Relaxed surfaces of W2Si (I4/mcm)

Miller indices refer to the conventional cell with roughly a = 6.0 Å, c = 4.9 Å. A slab's termination, or an adsorbate's site, needn't be the most stable one. Unless it was free, the lattice is the bulk crystal's, which may come from another functional.

A (110) slab (12 Si and 24 W atoms), relaxed in RPBE:
36
Lattice="4.9122 0 0 -0.068 8.5471 0 0 0 27.4728" pbc="T T F"
Si 4.373 1.131 7.38
Si 3.079 3.226 7.386
W 1.873 1.003 8.3
W 4.26 5.323 8.406
W 4.235 8.072 9.397
W 4.387 2.571 9.542
W 1.748 3.968 9.47
W 1.829 6.79 9.509
W 1.832 1.09 10.806
W 4.253 5.319 10.875
Si 4.292 1.058 11.566
Si 3.039 3.2 11.616
Si 1.796 5.338 11.633
Si 0.551 7.485 11.593
W 3.001 7.492 12.343
W 0.6 3.191 12.431
W 0.65 0.394 13.721
W 3.092 4.651 13.743
W 0.507 6.033 13.73
W 3.018 1.742 13.751
W 2.999 7.493 15.041
W 0.598 3.192 15.13
Si 1.803 5.346 15.839
Si 4.287 1.079 15.907
Si 3.048 3.199 15.879
Si 0.56 7.484 15.857
W 4.258 5.365 16.598
W 1.835 1.047 16.667
W 4.125 8.113 17.93
W 1.77 3.894 17.964
W 1.851 6.716 18.003
W 4.276 2.612 18.076
W 4.251 5.361 19.067
W 1.794 1.134 19.173
Si 4.206 1.006 20.093
Si 0.52 7.458 20.087

A (110) slab with H added as an adsorbate (1 H, 24 Si and 48 W atoms), relaxed in RPBE with the first 40 atoms held:
73
Lattice="4.8442 8.5471 0 -9.8244 0 0 0 0 27.4728" pbc="T T F"
Si -5.451 1.131 6.13
Si -0.539 1.131 6.13
Si -6.745 3.226 6.136
Si -1.833 3.226 6.136
W -7.951 1.003 7.05
W -3.039 1.003 7.05
W -5.564 5.323 7.156
W -0.652 5.323 7.156
W -0.677 8.072 8.147
W 4.235 8.072 8.147
W -3.164 3.968 8.22
W 1.748 3.968 8.22
W -5.438 2.571 8.292
W -0.526 2.571 8.292
W -3.083 6.79 8.259
W 1.829 6.79 8.259
W -7.992 1.09 9.556
W -3.08 1.09 9.556
W -5.571 5.319 9.625
W -0.659 5.319 9.625
Si -5.533 1.058 10.316
Si -0.62 1.058 10.316
Si -4.361 7.485 10.343
Si 0.551 7.485 10.343
Si -6.785 3.2 10.366
Si -1.873 3.2 10.366
Si -3.116 5.338 10.383
Si 1.796 5.338 10.383
W -1.911 7.492 11.093
W 3.001 7.492 11.093
W -4.312 3.191 11.181
W 0.6 3.191 11.181
W -9.175 0.394 12.471
W -4.263 0.394 12.471
W -6.807 1.742 12.501
W -1.895 1.742 12.501
W -6.732 4.651 12.493
W -1.82 4.651 12.493
W -4.405 6.033 12.48
W 0.507 6.033 12.48
W -1.913 7.491 13.799
W 2.997 7.498 13.794
W -4.314 3.191 13.878
W 0.597 3.188 13.873
Si -5.54 1.075 14.645
Si -6.777 3.198 14.641
Si -1.864 3.198 14.631
Si -3.105 5.343 14.593
Si 1.808 5.345 14.588
Si -4.348 7.482 14.608
Si 0.563 7.483 14.604
Si -0.627 1.078 14.657
W -5.56 5.368 15.344
W -7.989 1.049 15.41
W -3.087 1.05 15.418
W -0.639 5.362 15.354
W -3.15 3.882 16.718
W 1.738 3.899 16.71
W 1.855 6.715 16.747
W -0.775 8.132 16.677
W 4.129 8.113 16.68
W -5.557 2.577 16.845
W -0.639 2.604 16.823
W -3.038 6.706 16.764
W -5.534 5.409 17.819
W -0.695 5.368 17.822
W -8.031 1.026 17.915
W -3.119 1.121 17.923
H -6.53 3.735 18.049
Si -0.714 1.005 18.847
Si 0.525 7.433 18.833
Si -5.62 0.962 18.872
Si -4.387 7.447 18.855

A (110) slab with H added as an adsorbate (1 H, 24 Si and 48 W atoms), relaxed in RPBE with the first 40 atoms held:
73
Lattice="4.8442 8.5471 0 -9.8244 0 0 0 0 27.4728" pbc="T T F"
Si -5.451 1.131 6.13
Si -0.539 1.131 6.13
Si -6.745 3.226 6.136
Si -1.833 3.226 6.136
W -7.951 1.003 7.05
W -3.039 1.003 7.05
W -5.564 5.323 7.156
W -0.652 5.323 7.156
W -0.677 8.072 8.147
W 4.235 8.072 8.147
W -3.164 3.968 8.22
W 1.748 3.968 8.22
W -5.438 2.571 8.292
W -0.526 2.571 8.292
W -3.083 6.79 8.259
W 1.829 6.79 8.259
W -7.992 1.09 9.556
W -3.08 1.09 9.556
W -5.571 5.319 9.625
W -0.659 5.319 9.625
Si -5.533 1.058 10.316
Si -0.62 1.058 10.316
Si -4.361 7.485 10.343
Si 0.551 7.485 10.343
Si -6.785 3.2 10.366
Si -1.873 3.2 10.366
Si -3.116 5.338 10.383
Si 1.796 5.338 10.383
W -1.911 7.492 11.093
W 3.001 7.492 11.093
W -4.312 3.191 11.181
W 0.6 3.191 11.181
W -9.175 0.394 12.471
W -4.263 0.394 12.471
W -6.807 1.742 12.501
W -1.895 1.742 12.501
W -6.732 4.651 12.493
W -1.82 4.651 12.493
W -4.405 6.033 12.48
W 0.507 6.033 12.48
W -1.919 7.495 13.799
W 2.998 7.487 13.793
W -4.324 3.192 13.882
W 0.602 3.191 13.878
Si -5.541 1.075 14.649
Si -1.871 3.197 14.614
Si -3.113 5.346 14.584
Si 1.804 5.348 14.596
Si -4.359 7.485 14.607
Si 0.559 7.479 14.606
Si -0.624 1.08 14.653
Si -6.792 3.196 14.659
W -0.646 5.354 15.347
W -7.994 1.05 15.44
W -3.078 1.037 15.406
W -5.574 5.36 15.36
W -3.133 3.905 16.712
W -3.061 6.722 16.725
W -0.789 8.1 16.669
W 4.139 8.13 16.695
W -5.474 2.588 16.777
W -0.688 2.607 16.796
W 1.781 3.89 16.847
W 1.859 6.712 16.759
W -5.563 5.414 17.819
W -0.695 5.377 17.817
W -3.108 1.132 17.921
W -8.049 1.243 17.961
H -7.938 3.062 18.5
Si -5.605 0.997 18.817
Si -0.716 1.026 18.848
Si -4.334 7.514 18.835
Si 0.508 7.456 18.837

A (110) slab with H added as an adsorbate (1 H, 24 Si and 48 W atoms), relaxed in RPBE with the first 40 atoms held:
73
Lattice="4.8442 8.5471 0 -9.8244 0 0 0 0 27.4728" pbc="T T F"
Si -5.451 1.131 6.13
Si -0.539 1.131 6.13
Si -6.745 3.226 6.136
Si -1.833 3.226 6.136
W -7.951 1.003 7.05
W -3.039 1.003 7.05
W -5.564 5.323 7.156
W -0.652 5.323 7.156
W -0.677 8.072 8.147
W 4.235 8.072 8.147
W -3.164 3.968 8.22
W 1.748 3.968 8.22
W -5.438 2.571 8.292
W -0.526 2.571 8.292
W -3.083 6.79 8.259
W 1.829 6.79 8.259
W -7.992 1.09 9.556
W -3.08 1.09 9.556
W -5.571 5.319 9.625
W -0.659 5.319 9.625
Si -5.533 1.058 10.316
Si -0.62 1.058 10.316
Si -4.361 7.485 10.343
Si 0.551 7.485 10.343
Si -6.785 3.2 10.366
Si -1.873 3.2 10.366
Si -3.116 5.338 10.383
Si 1.796 5.338 10.383
W -1.911 7.492 11.093
W 3.001 7.492 11.093
W -4.312 3.191 11.181
W 0.6 3.191 11.181
W -9.175 0.394 12.471
W -4.263 0.394 12.471
W -6.807 1.742 12.501
W -1.895 1.742 12.501
W -6.732 4.651 12.493
W -1.82 4.651 12.493
W -4.405 6.033 12.48
W 0.507 6.033 12.48
W -1.911 7.492 13.799
W 2.998 7.482 13.793
W -4.309 3.185 13.867
W 0.594 3.203 13.879
Si -6.768 3.201 14.624
Si -1.858 3.201 14.628
Si -3.108 5.342 14.593
Si 1.802 5.347 14.579
Si -4.352 7.476 14.612
Si 0.548 7.486 14.618
Si -5.534 1.076 14.68
Si -0.624 1.074 14.652
W -3.072 1.043 15.392
W -7.991 1.059 15.384
W -5.561 5.349 15.353
W -0.659 5.375 15.367
W -3.138 3.876 16.71
W 1.754 3.904 16.69
W 1.847 6.709 16.732
W 4.107 8.098 16.672
W -0.625 2.607 16.834
W -3.076 6.701 16.785
W -0.814 8.131 16.763
W -5.562 2.633 16.875
W -7.991 1.025 17.848
W -5.553 5.308 17.824
W -0.612 5.343 17.831
W -3.077 1.113 17.895
Si -0.675 0.983 18.843
Si -4.451 7.429 18.842
Si 0.619 7.443 18.834
Si -5.527 1.093 18.886
H -5.835 1.045 20.36
